Relaxed surfaces of In3GeCdN5 (P21)

Miller indices refer to the conventional cell with roughly a = 7.0 Å, b = 5.6 Å, c = 14.9 Å, beta = 96.7°. A slab's termination, or an adsorbate's site, needn't be the most stable one. Unless it was free, the lattice is the bulk crystal's, which may come from another functional.

A (001) slab (4 Cd, 4 Ge, 12 In and 20 N atoms), relaxed in r2SCAN:
40
Lattice="5.6111 0 0 0 7.0125 0 0 0 28.236" pbc="T T F"
In 3.144 3.404 6.955
In 2.98 6.823 6.981
N 1.066 1.188 7.616
N 1.023 2.391 7.622
N 3.412 3.711 9.217
N 3.408 6.811 9.221
In 5.55 0.035 9.324
In 5.545 3.478 9.352
N 0.91 5.263 9.979
Ge 2.788 5.257 10.073
Cd 2.782 1.753 10.226
N 0.506 1.75 10.507
N 3.3 5.259 11.886
Cd 5.586 5.262 12.125
N 3.69 1.753 12.324
Ge 5.552 1.752 12.269
N 0.594 0.214 13.112
N 0.593 3.292 13.11
In 2.756 3.522 13.068
In 2.756 6.997 13.067
N 3.399 3.72 15.126
N 3.399 6.798 15.124
In 5.561 0.016 15.169
In 5.561 3.491 15.168
N 0.885 5.26 15.912
Ge 2.747 5.261 15.967
Cd 2.781 1.75 16.111
N 0.495 1.754 16.35
N 3.311 5.262 17.729
Cd 5.588 5.259 18.01
Ge 5.593 1.756 18.163
N 3.716 1.75 18.257
In 2.74 3.534 18.885
In 2.744 6.978 18.912
N 0.603 0.201 19.015
N 0.607 3.302 19.019
N 3.829 4.621 20.614
N 3.871 5.825 20.62
In 0.174 0.19 21.255
In 0.339 3.608 21.281

A (10-2) slab (8 Cd, 8 Ge, 24 In and 40 N atoms), relaxed in r2SCAN:
80
Lattice="5.6111 0 0 0 19.2432 0 0 0 25.3816" pbc="T T F"
N 3.4 2.756 7.295
Cd 5.514 2.411 7.416
N 3.471 5.766 7.838
In 5.527 5.814 7.924
N 3.43 9.456 8.133
N 0.715 0.542 8.164
In 2.727 0.989 8.168
Ge 2.869 4.114 8.418
N 0.987 4.111 8.48
In 5.449 9.413 8.497
In 2.836 7.545 8.847
N 0.687 7.52 8.879
N 3.397 13.04 8.964
Cd 5.533 12.885 9.091
In 2.858 11.056 9.435
N 3.519 16.055 9.562
In 5.575 16.228 9.629
N 0.717 10.896 9.735
N 3.812 0.234 9.826
Ge 0.065 0.319 9.865
Ge 2.899 14.389 10.082
N 3.484 3.8 10.221
N 1.015 14.49 10.173
In 0.043 3.681 10.418
In 2.866 17.756 10.648
N 0.722 17.95 10.559
N 3.473 7.229 10.95
In 0.014 7.22 10.975
N 0.584 1.702 11.067
Cd 2.875 1.835 11.184
N 3.799 10.551 11.373
Ge 0.033 10.588 11.484
In 2.839 5.307 11.618
N 0.67 5.308 11.713
N 3.511 14.121 11.878
N 0.698 8.937 12.083
In 0.059 13.96 12.085
In 2.865 8.842 12.222
N 0.609 11.946 12.618
Cd 2.878 12.109 12.662
Cd 0.072 17.433 12.719
N 3.414 17.596 12.763
In 0.06 1.457 13.159
N 3.504 1.361 13.299
In 2.865 15.582 13.296
N 0.706 15.421 13.503
N 3.475 4.991 13.669
In 0.033 4.992 13.763
Ge 2.839 18.954 13.897
N 0.994 18.991 14.009
Cd 0.069 8.464 14.198
N 3.39 8.597 14.315
N 0.667 3.07 14.432
In 2.819 3.079 14.407
In 0.061 11.786 14.733
N 3.528 11.592 14.823
In 2.848 6.618 14.964
N 0.678 6.499 15.161
N 3.82 15.052 15.208
Ge 0.093 15.153 15.3
Ge 2.871 9.98 15.516
N 1.007 10.065 15.556
N 3.523 18.646 15.647
In 2.769 13.314 15.752
N 0.714 13.487 15.819
In 0.053 18.486 15.946
Cd 2.728 16.657 16.29
N 0.592 16.502 16.417
In 0.03 2.754 16.534
N 3.493 2.779 16.502
In 2.643 0.886 16.884
N 3.792 6.188 16.902
Ge 0.064 6.185 16.963
N 0.624 0.843 17.248
In 5.533 9.31 17.213
N 3.52 9.757 17.218
N 0.666 4.533 17.544
In 2.721 4.485 17.457
Cd 2.708 7.888 17.965
N 0.595 7.543 18.087

A (102) slab (12 Cd, 12 Ge, 36 In and 60 N atoms), relaxed in r2SCAN with the first 49 atoms held:
120
Lattice="5.6111 0 0 0 21.6481 0 0 0 28.7675" pbc="T T F"
N 0.658 2.119 11.567
In 2.811 2.184 11.574
Cd 0.052 16.602 11.55
In 0.005 4.131 11.967
N 3.463 4.196 11.975
Cd 2.858 11.361 11.991
N 0.588 11.209 12.163
In 0.04 13.269 12.505
Cd 2.849 20.458 12.568
N 3.494 13.443 12.679
N 0.564 20.344 12.674
In 2.836 8.117 12.91
N 0.673 8.276 13.023
In 0.027 0.749 13.088
N 3.475 0.909 13.201
In 2.845 17.229 13.411
N 3.776 9.945 13.485
Ge 0.023 9.985 13.459
N 0.689 17.407 13.584
In 2.811 4.684 13.948
N 0.651 4.753 13.932
Ge 0.033 19.11 13.989
N 3.783 19.033 14.077
N 0.977 14.041 14.266
In 0.006 6.742 14.395
N 3.457 6.673 14.411
Ge 2.839 13.964 14.354
N 3.495 15.668 14.759
Ge 2.829 1.441 14.884
N 0.971 1.482 14.858
In 0.039 15.845 14.932
N 0.67 10.518 15.142
N 3.478 3.15 15.32
In 2.833 10.677 15.255
In 0.031 3.309 15.433
N 3.369 12.731 15.669
N 0.688 19.631 15.663
Cd 0.043 12.617 15.775
In 2.845 19.806 15.838
N 3.394 0.217 16.179
Cd 0.052 0.065 16.351
N 0.658 7.23 16.368
In 2.811 7.295 16.376
In 0.005 9.242 16.768
N 3.463 9.307 16.776
Cd 2.858 16.472 16.793
N 0.588 16.32 16.965
In 0.04 18.38 17.307
Cd 2.849 3.921 17.37
N 0.585 6.1 7.316
Cd 2.706 6.429 7.364
N 0.583 15.227 7.846
In 5.519 7.972 7.925
N 3.501 8.394 7.853
Cd 2.708 15.544 7.941
N 0.674 3.181 8.247
In 2.727 3.099 8.381
N 3.498 17.526 8.378
In 5.518 17.103 8.454
Ge 0.059 4.891 8.601
N 3.785 4.878 8.637
In 2.753 12.188 8.845
N 0.694 12.317 8.791
Ge 0.071 14.019 9.136
N 0.639 21.274 9.127
N 3.793 13.973 9.221
In 2.682 21.217 9.308
In 0.038 1.593 9.527
Ge 2.85 8.869 9.5
N 0.988 8.952 9.463
N 3.49 1.523 9.578
N 3.514 10.566 9.955
N 0.987 18.036 10.02
Ge 2.849 17.988 10.033
In 0.05 10.763 10.086
N 0.658 5.427 10.353
In 2.829 5.605 10.481
N 3.501 19.694 10.512
In 0.043 19.868 10.592
N 3.374 7.651 10.869
N 0.678 14.528 10.878
Cd 0.051 7.515 11.007
In 2.839 14.719 11.054
N 3.391 16.776 11.381
N 0.564 3.786 17.477
N 3.489 18.548 17.455
In 2.838 13.25 17.703
N 0.669 13.362 17.833
In 0.024 5.832 17.87
N 3.464 6.014 18.001
Ge 0.016 15.077 18.247
In 2.861 0.665 18.255
N 3.771 15.059 18.324
N 0.715 0.874 18.385
N 0.668 9.881 18.729
Ge 0.048 2.567 18.847
In 2.821 9.793 18.786
N 3.796 2.477 18.891
N 1.004 19.131 19.118
N 3.455 11.787 19.218
Ge 2.892 19.039 19.201
In 0.001 11.844 19.268
N 3.508 20.754 19.538
In 5.563 20.913 19.503
N 0.979 6.556 19.719
Ge 2.863 6.543 19.756
In 5.538 8.342 19.979
N 0.696 15.589 19.951
N 3.479 8.258 20.11
In 2.847 15.839 20.175
In 2.717 3.457 20.433
Cd 5.528 17.63 20.378
N 0.698 3.039 20.495
N 3.394 17.844 20.479
Cd 5.514 5.004 20.988
N 3.394 5.332 21.036
In 2.666 12.642 21.034
N 0.642 12.291 21.262
In 5.459 14.217 21.399
N 3.437 14.453 21.721

A (10-1) slab (8 Cd, 8 Ge, 24 In and 40 N atoms), relaxed in r2SCAN with the first 28 atoms held:
80
Lattice="5.6111 0 0 0 15.7277 0 0 0 27.6786" pbc="T T F"
N 3.776 11.365 11.846
In 2.845 0.974 11.88
Ge 0.023 11.404 11.873
N 0.689 0.887 12.112
In 0.005 8.075 12.522
N 0.588 13.082 12.474
Cd 2.858 13.301 12.544
N 3.463 8.094 12.585
N 3.478 4.611 12.97
N 0.67 10.077 13.037
In 0.031 4.571 13.161
In 2.833 10.037 13.228
N 3.783 1.089 13.799
Ge 0.033 1.2 13.834
In 2.811 6.483 13.823
N 0.651 6.525 13.88
N 0.564 2.9 14.436
Cd 2.849 3.042 14.498
In 0.04 13.596 14.497
N 3.494 13.507 14.727
N 0.688 15.603 14.984
Cd 0.043 10.34 15.213
In 2.845 15.514 15.214
N 3.369 10.483 15.275
N 3.457 6.858 15.831
In 0.006 6.9 15.888
Ge 2.839 12.182 15.877
N 0.977 12.294 15.912
N 3.775 3.474 7.222
Ge 5.467 3.669 7.646
N 0.575 5.279 7.869
Cd 2.723 5.213 7.977
N 3.474 0.091 8.138
In 5.521 0.254 8.142
N 0.714 2.187 8.321
In 2.85 2.073 8.511
N 3.367 12.815 8.666
Cd 5.504 12.71 8.822
N 3.421 9.204 9.141
Ge 2.868 14.464 9.249
N 0.984 14.601 9.296
In 5.451 9.28 9.453
In 0.01 5.758 9.877
In 2.85 11.147 9.852
N 3.473 5.678 10.084
N 0.701 11.103 10.131
N 0.682 7.671 10.502
In 2.828 7.706 10.524
Cd 0.029 2.458 10.631
N 3.371 2.645 10.598
N 3.479 14.849 11.015
Ge 2.828 4.328 11.223
N 0.964 4.386 11.249
In 0.018 14.752 11.261
In 0.025 3.355 16.464
In 2.815 8.816 16.508
N 3.469 3.303 16.668
N 0.657 8.758 16.715
Cd 0.038 0.017 17.198
N 3.413 0.308 17.233
N 0.633 5.286 17.173
In 2.792 5.293 17.161
N 3.521 12.537 17.606
Ge 2.824 1.959 17.831
N 0.965 2.001 17.855
In 0.055 12.436 17.94
In 2.623 14.366 18.312
N 3.781 9.032 18.465
Ge 0.053 9.105 18.505
N 0.625 14.31 18.752
Cd 2.708 10.939 18.919
N 0.583 10.735 19.085
In 0 5.746 19.251
N 3.459 5.69 19.255
N 3.461 2.214 19.568
In 5.522 2.446 19.627
In 2.702 7.631 19.573
N 0.649 7.728 19.619
In 2.622 4.014 20.253
N 0.596 4.166 20.609

A (10-3) slab (12 Cd, 12 Ge, 36 In and 60 N atoms), relaxed in r2SCAN:
120
Lattice="5.6111 0 0 0 24.3227 0 0 0 26.9077" pbc="T T F"
N 3.404 6.833 7.289
Cd 5.526 6.5 7.354
N 0.711 4.49 7.588
In 2.728 4.906 7.699
Cd 5.51 15.54 7.697
N 3.395 15.897 7.659
N 3.48 0.73 7.911
N 0.704 13.545 7.998
In 5.53 0.649 8.13
In 2.717 13.979 8.109
N 0.659 23.023 8.202
In 2.714 23.182 8.329
N 3.512 9.613 8.549
In 5.57 9.731 8.635
Ge 2.891 7.884 8.708
N 1.004 7.92 8.799
N 3.474 18.713 8.862
In 5.535 18.757 8.961
N 0.981 16.96 9.109
Ge 2.864 16.972 9.055
Ge 0.066 3.846 9.181
N 3.814 3.822 9.16
In 2.857 1.963 9.539
N 0.702 2.104 9.476
Ge 0.054 12.946 9.605
N 3.802 12.875 9.556
N 0.711 11.218 9.923
In 2.858 11.016 9.997
N 3.472 22.175 10.047
In 0.016 22.208 10.057
In 2.821 20.14 10.31
N 0.673 20.183 10.3
N 3.502 7.187 10.385
In 0.055 6.98 10.542
N 0.61 4.905 10.657
N 3.475 16.27 10.746
Cd 2.887 5.05 10.858
In 0.036 16.115 10.904
N 0.578 14.035 11.078
Cd 2.868 14.134 11.238
Cd 0.059 1.132 11.453
N 3.382 1.227 11.549
In 2.845 23.453 11.714
N 0.683 23.293 11.839
Cd 0.052 10.22 11.889
N 3.398 10.372 12.011
In 2.868 8.28 12.125
In 0.007 19.46 12.244
N 0.707 8.085 12.285
N 3.466 19.437 12.266
N 0.657 17.413 12.531
In 2.826 17.406 12.46
In 0.062 4.247 12.63
N 3.516 4.048 12.781
Ge 2.856 2.311 12.996
In 0.042 13.327 13.046
N 0.995 2.379 13.092
N 3.492 13.181 13.184
Ge 2.843 11.433 13.443
N 3.79 22.582 13.414
N 0.985 11.466 13.494
Ge 0.037 22.615 13.464
N 0.686 20.868 13.724
N 3.8 7.347 13.815
Ge 0.051 7.415 13.912
In 2.847 20.721 13.861
N 0.711 5.677 14.126
In 2.868 5.479 14.278
In 0.021 16.642 14.448
N 3.463 16.635 14.377
N 3.512 1.641 14.622
N 0.66 14.611 14.642
In 2.812 14.589 14.663
In 0.062 1.446 14.782
N 0.592 23.676 14.897
Cd 2.858 23.828 15.019
N 3.488 10.755 15.069
In 0.04 10.596 15.194
N 0.576 8.498 15.358
Cd 2.864 8.593 15.455
Cd 0.063 19.915 15.67
N 3.384 20.013 15.829
Cd 0.082 4.675 16.05
In 2.842 17.933 16.004
N 0.669 17.778 16.161
N 3.415 4.82 16.251
In 2.86 2.746 16.366
N 0.697 2.538 16.523
In 0.015 13.908 16.598
N 3.478 13.865 16.608
In 2.822 11.841 16.851
N 0.667 11.874 16.86
In 0.052 23.032 16.911
N 3.516 22.83 16.984
Ge 2.86 21.102 17.303
N 3.508 7.622 17.431
In 0.051 7.763 17.368
N 0.997 21.173 17.351
N 1.008 5.903 17.748
Ge 2.872 5.88 17.727
N 3.787 17.088 17.799
In 2.73 15.291 17.947
Ge 0.059 17.076 17.853
N 0.668 15.335 18.045
N 3.809 1.806 18.109
Ge 0.086 1.841 18.2
In 2.765 24.317 18.273
N 0.706 0.113 18.358
In 5.52 10.866 18.579
N 3.465 11.025 18.705
In 2.725 9.077 18.778
In 5.523 20.069 18.799
N 3.51 20.503 18.91
N 0.674 8.995 18.997
In 5.534 4.819 19.208
N 0.589 18.152 19.248
Cd 2.704 18.508 19.21
N 3.517 5.235 19.32
N 0.598 2.893 19.619
Cd 2.721 3.225 19.553
